Relaxed structures from a DFT study of these cases:
- Mo in place of one Ni atom 0.7 Å below the Si-terminated NiSi2(111) surface
- Mo in place of one Ni atom 3.8 Å below the Si-terminated NiSi2(111) surface

They can include metastable forms, forms that only their symmetry keeps from distorting, and reference structures, such as a clean host or a free molecule. Many lattices were held, and may come from another functional. Learned potentials proposed many of the starting structures, and made any amorphous part.

A slab (1 Mo, 15 Ni and 32 Si atoms), relaxed in rev-vdW-DF2 with the first 16 atoms held:
48
Lattice="7.6835 0 0 -3.8417 6.6541 0 0 0 24.5" pbc="T T F"
Si 0 2.218 5.5
Si 3.842 2.218 5.5
Si -1.921 5.545 5.5
Si 1.921 5.545 5.5
Ni 1.921 1.109 6.284
Ni 5.763 1.109 6.284
Ni 0 4.436 6.284
Ni 3.842 4.436 6.284
Si 0 0 7.068
Si 3.842 0 7.068
Si -1.921 3.327 7.068
Si 1.921 3.327 7.068
Si 1.921 1.109 8.637
Si 5.763 1.109 8.637
Si 0 4.436 8.637
Si 3.842 4.436 8.637
Ni 0 0 9.399
Ni -1.923 3.333 9.425
Ni 1.917 3.322 9.425
Ni 0.007 6.653 9.425
Si -0.009 2.212 10.231
Si 3.842 2.218 10.24
Si 1.931 5.54 10.231
Si -1.922 5.556 10.231
Si 0 0 11.759
Si -1.918 3.349 11.8
Si 1.901 3.319 11.8
Si 0.017 6.641 11.8
Ni -0.033 2.203 12.564
Ni 3.842 2.218 12.581
Ni 1.951 5.524 12.564
Ni -1.917 5.582 12.565
Si 5.732 1.064 13.375
Si 1.897 1.158 13.375
Si 0 4.436 13.448
Si 3.896 4.432 13.375
Si -0.204 2.148 14.923
Si 2.083 5.404 14.922
Si -1.88 5.756 14.923
Si 3.841 2.218 14.968
Ni 5.614 0.881 15.711
Ni 1.797 1.352 15.711
Ni 4.114 4.422 15.71
Mo 0 4.436 15.942
Si 0 0 16.435
Si 3.573 0.163 16.576
Si 5.756 3.014 16.576
Si 2.196 3.478 16.576

A slab (1 Mo, 15 Ni and 32 Si atoms), relaxed in rev-vdW-DF2 with the first 16 atoms held:
48
Lattice="7.6835 0 0 -3.8417 6.6541 0 0 0 24.5" pbc="T T F"
Si 0 2.218 5.5
Si 3.842 2.218 5.5
Si -1.921 5.545 5.5
Si 1.921 5.545 5.5
Ni 1.921 1.109 6.284
Ni 5.763 1.109 6.284
Ni 0 4.436 6.284
Ni 3.842 4.436 6.284
Si 0 0 7.068
Si 3.842 0 7.068
Si -1.921 3.327 7.068
Si 1.921 3.327 7.068
Si 1.921 1.109 8.637
Si 5.763 1.109 8.637
Si 0 4.436 8.637
Si 3.842 4.436 8.637
Ni 3.878 0.021 9.396
Ni 7.647 0.02 9.396
Ni 5.763 3.285 9.397
Ni 1.921 3.326 9.452
Si -1.921 5.544 10.168
Si 0.004 2.219 10.292
Si 3.839 2.221 10.292
Si 1.92 5.541 10.291
Si 3.898 0.042 11.773
Si 7.621 0.034 11.773
Si 5.767 3.261 11.773
Si 1.921 3.332 11.864
Mo -1.921 5.548 12.62
Ni 0.007 2.219 12.673
Ni 3.84 2.229 12.673
Ni 1.915 5.546 12.672
Si 5.763 1.113 13.429
Si 1.926 1.163 13.56
Si 0.043 4.409 13.559
Si 3.794 4.418 13.559
Si 0.007 2.222 15.072
Si 3.837 2.223 15.072
Si -1.921 5.546 15.139
Si 1.92 5.539 15.072
Ni 5.763 1.109 15.764
Ni 1.922 1.139 15.889
Ni 0.025 4.422 15.887
Ni 3.817 4.423 15.888
Si 3.852 0.007 16.559
Si 7.674 0.006 16.559
Si 1.921 3.328 16.606
Si 5.763 3.317 16.558

A slab (1 Mo, 15 Ni and 32 Si atoms), relaxed in rev-vdW-DF2 with the first 16 atoms held:
48
Lattice="7.6835 0 0 -3.8417 6.6541 0 0 0 24.5" pbc="T T F"
Si 0 2.218 5.5
Si 3.842 2.218 5.5
Si -1.921 5.545 5.5
Si 1.921 5.545 5.5
Ni 1.921 1.109 6.284
Ni 5.763 1.109 6.284
Ni 0 4.436 6.284
Ni 3.842 4.436 6.284
Si 0 0 7.068
Si 3.842 0 7.068
Si -1.921 3.327 7.068
Si 1.921 3.327 7.068
Si 1.921 1.109 8.637
Si 5.763 1.109 8.637
Si 0 4.436 8.637
Si 3.842 4.436 8.637
Ni 7.678 0.003 9.439
Ni -1.914 3.334 9.404
Ni 1.924 3.325 9.421
Ni -0.002 6.644 9.404
Si -0.012 2.226 10.237
Si 3.868 2.203 10.192
Si 1.908 5.551 10.238
Si -1.926 5.548 10.348
Si 1.933 3.32 11.736
Si 7.64 0.025 11.807
Si -1.884 3.364 11.768
Si -0.013 6.602 11.768
Ni 3.912 2.176 12.48
Ni 0.015 2.287 12.573
Ni 1.869 5.496 12.573
Mo -1.975 5.576 12.986
Si 5.821 1.074 13.299
Si 1.971 1.297 13.266
Si 3.705 4.297 13.266
Si 0.099 4.379 13.558
Si 4.081 2.079 14.898
Si 0.226 2.138 14.976
Si 2.103 5.389 14.976
Si -1.473 5.286 15.377
Ni 2.179 0.917 15.515
Ni 4.137 4.308 15.515
Ni 5.995 0.974 15.605
Ni 0.395 4.207 15.964
Si -3.617 6.524 16.211
Si 2.317 3.098 16.443
Si -1.669 3.1 16.576
Si 0.322 6.549 16.577
